Relaxed structures from a DFT study of the reaction SiH4(g) → SiH3* + H* (dissociative adsorption; SiH3 goes to the P atom and H to the In atom) at two top atoms that surface each other across a trough (bare In and bare P) on clean InP(110)

They can include metastable forms, forms that only their symmetry keeps from distorting, and reference structures, such as a clean host or a free molecule. Many lattices were held, and may come from another functional. Learned potentials proposed many of the starting structures, and made any amorphous part.

A slab (16 H, 30 In, 30 P and 1 Si atoms), relaxed in r2SCAN+rVV10 with the first 24 atoms held:
77
Lattice="12.4857 0 0 0 11.7716 0 0 0 25" pbc="T T F"
H 0 1.01 6
H 4.162 1.01 6
H 8.324 1.01 6
H 0 6.896 6
H 4.162 6.896 6
H 8.324 6.896 6
H 2.081 3.589 6.261
H 6.243 3.589 6.261
H 10.405 3.589 6.261
H 2.081 9.475 6.261
H 6.243 9.475 6.261
H 10.405 9.475 6.261
In 0 0 7.429
In 4.162 0 7.429
In 8.324 0 7.429
P 2.081 4.414 7.429
P 6.243 4.414 7.429
P 10.405 4.414 7.429
In 0 5.886 7.429
In 4.162 5.886 7.429
In 8.324 5.886 7.429
P 2.081 10.3 7.429
P 6.243 10.3 7.429
P 10.405 10.3 7.429
P 0 1.389 9.532
P 4.162 1.391 9.531
P 8.328 1.388 9.533
In 2.079 2.865 9.48
In 6.246 2.862 9.477
In 10.407 2.866 9.48
P 0 7.273 9.536
P 4.159 7.276 9.528
P 8.325 7.275 9.533
In 6.242 8.747 9.476
In 2.078 8.752 9.482
In 10.406 8.751 9.48
P 2.081 4.297 11.597
P 6.245 4.297 11.593
P 10.404 4.301 11.598
In 0.002 5.782 11.582
In 4.164 5.778 11.566
In 8.321 5.786 11.579
P 2.084 10.191 11.597
P 6.245 10.185 11.593
P 10.407 10.188 11.596
In 0.002 11.671 11.578
In 4.169 11.675 11.577
In 8.323 11.673 11.58
P 4.161 7.267 13.636
P 0.002 1.389 13.662
P 4.164 1.394 13.662
P 8.321 1.389 13.667
P 0.005 7.268 13.67
P 8.327 7.274 13.664
In 2.086 8.743 13.743
In 6.238 8.74 13.74
In 10.413 8.745 13.745
In 2.082 2.867 13.757
In 6.242 2.874 13.757
In 10.405 2.862 13.751
In 0 5.381 15.34
In 8.318 5.387 15.332
In 4.171 11.274 15.319
In 8.323 11.264 15.322
In 12.48 11.272 15.321
In 4.157 5.436 15.371
P 2.083 4.142 15.978
P 10.4 4.142 15.977
P 6.236 4.154 15.98
P 2.085 10.036 15.965
P 6.242 10.018 15.97
P 10.406 10.024 15.974
H 3.962 7.194 16.895
H 1.878 7.178 18.111
Si 3.341 7.326 18.255
H 3.72 8.649 18.789
H 3.893 6.233 19.088

A slab (16 H, 30 In, 30 P and 1 Si atoms), relaxed in r2SCAN+rVV10 with the first 24 atoms held:
77
Lattice="12.4857 0 0 0 11.7716 0 0 0 25" pbc="T T F"
H 0 1.01 6
H 4.162 1.01 6
H 8.324 1.01 6
H 0 6.896 6
H 4.162 6.896 6
H 8.324 6.896 6
H 2.081 3.589 6.261
H 6.243 3.589 6.261
H 10.405 3.589 6.261
H 2.081 9.475 6.261
H 6.243 9.475 6.261
H 10.405 9.475 6.261
In 0 0 7.429
In 4.162 0 7.429
In 8.324 0 7.429
P 2.081 4.414 7.429
P 6.243 4.414 7.429
P 10.405 4.414 7.429
In 0 5.886 7.429
In 4.162 5.886 7.429
In 8.324 5.886 7.429
P 2.081 10.3 7.429
P 6.243 10.3 7.429
P 10.405 10.3 7.429
P 4.163 1.397 9.526
P 8.325 1.381 9.537
P 12.481 1.397 9.525
In 2.079 2.872 9.486
In 6.25 2.867 9.477
In 10.397 2.871 9.483
P 0.002 7.27 9.541
P 4.166 7.259 9.546
P 8.324 7.281 9.535
In 2.091 8.731 9.456
In 6.237 8.743 9.476
In 10.408 8.747 9.478
P 2.084 4.312 11.595
P 6.252 4.309 11.581
P 10.389 4.327 11.585
In 4.172 5.787 11.623
In 8.31 5.814 11.599
In 12.484 5.789 11.6
P 2.082 10.197 11.558
P 6.247 10.167 11.608
P 10.402 10.176 11.605
In 4.179 11.659 11.551
In 8.318 11.666 11.586
In 12.475 11.666 11.554
P 4.172 1.43 13.6
P 0.017 1.47 13.577
In 2.123 8.636 13.589
P 8.307 1.397 13.655
In 10.383 2.896 13.729
P 4.17 7.175 13.742
P 12.483 7.25 13.716
P 8.312 7.259 13.723
In 6.195 8.698 13.746
In 10.399 8.722 13.747
In 6.24 2.939 13.766
In 2.127 2.957 13.796
In 12.255 11.435 15.24
In 8.294 11.295 15.321
In 4.359 11.399 15.289
In 0.049 5.336 15.397
In 8.297 5.336 15.39
P 2.05 10.315 15.614
In 4.187 5.675 15.891
P 2.127 4.127 16.015
P 6.225 4.109 15.989
P 10.415 4.121 15.974
P 6.253 9.994 16.009
P 10.372 10.03 15.995
H 1.401 7.691 17.095
H 4.206 6.823 17.198
Si 1.868 9.053 17.466
H 3.173 8.995 18.154
H 0.853 9.689 18.339

A slab (16 H, 30 In, 30 P and 1 Si atoms), relaxed in r2SCAN+rVV10 with the first 24 atoms held:
77
Lattice="12.4857 0 0 0 11.7716 0 0 0 25" pbc="T T F"
H 0 1.01 6
H 4.162 1.01 6
H 8.324 1.01 6
H 0 6.896 6
H 4.162 6.896 6
H 8.324 6.896 6
H 2.081 3.589 6.261
H 6.243 3.589 6.261
H 10.405 3.589 6.261
H 2.081 9.475 6.261
H 6.243 9.475 6.261
H 10.405 9.475 6.261
In 0 0 7.429
In 4.162 0 7.429
In 8.324 0 7.429
P 2.081 4.414 7.429
P 6.243 4.414 7.429
P 10.405 4.414 7.429
In 0 5.886 7.429
In 4.162 5.886 7.429
In 8.324 5.886 7.429
P 2.081 10.3 7.429
P 6.243 10.3 7.429
P 10.405 10.3 7.429
P -0.001 1.391 9.532
P 4.162 1.39 9.532
P 8.323 1.389 9.533
In 2.081 2.865 9.48
In 6.243 2.865 9.479
In 10.404 2.866 9.482
P 0 7.276 9.53
P 4.162 7.275 9.534
P 8.324 7.275 9.533
In 6.243 8.75 9.478
In 2.08 8.751 9.48
In 10.406 8.75 9.48
P 2.081 4.302 11.593
P 6.24 4.298 11.599
P 10.399 4.304 11.596
In 4.163 5.788 11.583
In 8.316 5.788 11.581
In 12.483 5.782 11.57
P 2.084 10.191 11.594
P 6.245 10.184 11.598
P 10.403 10.189 11.595
In -0.001 11.669 11.574
In 4.169 11.673 11.578
In 8.322 11.675 11.582
P -0.001 7.27 13.642
P 4.159 1.391 13.662
P 8.33 1.392 13.668
P 12.479 1.392 13.654
In 2.072 2.864 13.745
P 4.156 7.274 13.672
P 8.325 7.275 13.668
In 2.07 8.748 13.742
In 10.411 8.748 13.746
In 6.245 2.861 13.754
In 10.409 2.879 13.758
In 6.241 8.744 13.751
In 4.156 5.378 15.333
In 8.325 5.387 15.336
In 4.167 11.273 15.322
In 8.322 11.27 15.327
In 12.474 11.284 15.321
In 0.006 5.434 15.367
P 2.076 4.13 15.964
P 6.243 4.143 15.98
P 10.412 4.157 15.983
P 2.072 10.044 15.961
P 6.241 10.026 15.978
P 10.406 10.027 15.976
H 0.293 7.14 16.983
H 2.587 7.148 17.746
Si 1.179 7.181 18.196
H 0.865 8.419 18.938
H 0.869 5.98 19.005
